Relaxed crystal structures

Bi2CoFeO6 (P4mm), relaxed in r2SCAN+U:
{"group": "P4mm", "cell": {"a": 3.721, "c": 9.536}, "sites": [["Bi", "1a", 0, 0, 0], ["Bi", "1a", 0, 0, 0.4936], ["Co", "1b", 0.5, 0.5, 0.2123], ["Fe", "1b", 0.5, 0.5, 0.7105], ["O", "1b", 0.5, 0.5, 0.3971], ["O", "1b", 0.5, 0.5, 0.9004], ["O", "2c", 0.5, 0, 0.1383], ["O", "2c", 0.5, 0, 0.6327]]}

Cs2Co2O5 (P1), relaxed in r2SCAN+U:
{"group": "P1", "cell": {"a": 5.543, "b": 5.724, "c": 7.495, "alpha": 90.98, "beta": 111.46, "gamma": 117.75}, "sites": [["Cs", "1a", 0, 0, 0], ["Cs", "1a", 0.121, 0.5123, 0.6663], ["Co", "1a", 0.3548, 0.1034, 0.5232], ["Co", "1a", 0.5728, 0.715, 0.3435], ["O", "1a", 0.3488, 0.6642, 0.1014], ["O", "1a", 0.4337, 0.1854, 0.7662], ["O", "1a", 0.4618, 0.3982, 0.4208], ["O", "1a", 0.5558, 0.938, 0.5063], ["O", "1a", 0.9595, 0.8699, 0.3831]]}

Cs3Co2Fe2O8 (P1), relaxed in r2SCAN+U:
{"group": "P1", "cell": {"a": 5.827, "b": 5.822, "c": 8.409, "alpha": 89.59, "beta": 90.46, "gamma": 89.99}, "sites": [["Cs", "1a", 0, 0.72, 0.623], ["Cs", "1a", 0.0392, 0.2236, 0.9102], ["Cs", "1a", 0.5077, 0.7424, 0.3328], ["Co", "1a", 0.0029, 0.7271, 0.1229], ["Co", "1a", 0.5303, 0.215, 0.6226], ["Fe", "1a", 0.5057, 0.7106, 0.8699], ["Fe", "1a", 1.0349, 0.2289, 0.3754], ["O", "1a", 0.2485, 0.7173, -0.001], ["O", "1a", 0.764, 0.7686, 0.9932], ["O", "1a", 1.0269, -0.0429, 0.2607], ["O", "1a", 0.9735, 0.4727, 0.2381], ["O", "1a", 0.8217, 0.2141, 0.5337], ["O", "1a", 0.3195, 0.2727, 0.4638], ["O", "1a", 0.4739, 0.9258, 0.7111], ["O", "1a", 0.5258, 0.4244, 0.7836]]}

CsCoFeO4 (R3), relaxed in r2SCAN+U:
{"group": "R3", "cell": {"a": 5.754, "c": 14.424}, "sites": [["Cs", "3a", 0, 0, 0.774], ["Fe", "3a", 0, 0, 0.0167], ["Co", "3a", 0, 0, 0.2664], ["O", "3a", 0, 0, 0.1432], ["O", "9b", 0.2283, 0.3377, 0.9739]]}

CsCoFeO4 (R3), relaxed in HSE06:
{"group": "R3", "cell": {"a": 5.786, "c": 14.352}, "sites": [["Cs", "3a", 0, 0, 0.774], ["Fe", "3a", 0, 0, 0.0198], ["Co", "3a", 0, 0, 0.2697], ["O", "3a", 0, 0, 0.1466], ["O", "9b", 0.2138, 0.3386, 0.9771]]}

Cs3Co2Fe2O8 (C2), relaxed in r2SCAN+U:
{"group": "C2", "cell": {"a": 8.289, "b": 8.227, "c": 8.407, "beta": 90.15}, "sites": [["Cs", "2a", 0, 0, 0], ["Cs", "4c", 0.2457, 0.2525, 0.3005], ["Co", "2a", 0, 0.5183, 0], ["Co", "2b", 0, 0.9965, 0.5], ["Fe", "4c", 0.2407, 0.258, 0.755], ["O", "4c", 0.0871, 0.3918, 0.8511], ["O", "4c", 0.1116, 0.8802, 0.3504], ["O", "4c", 0.1368, 0.1145, 0.6269], ["O", "4c", 0.1561, 0.6466, 0.0786]]}
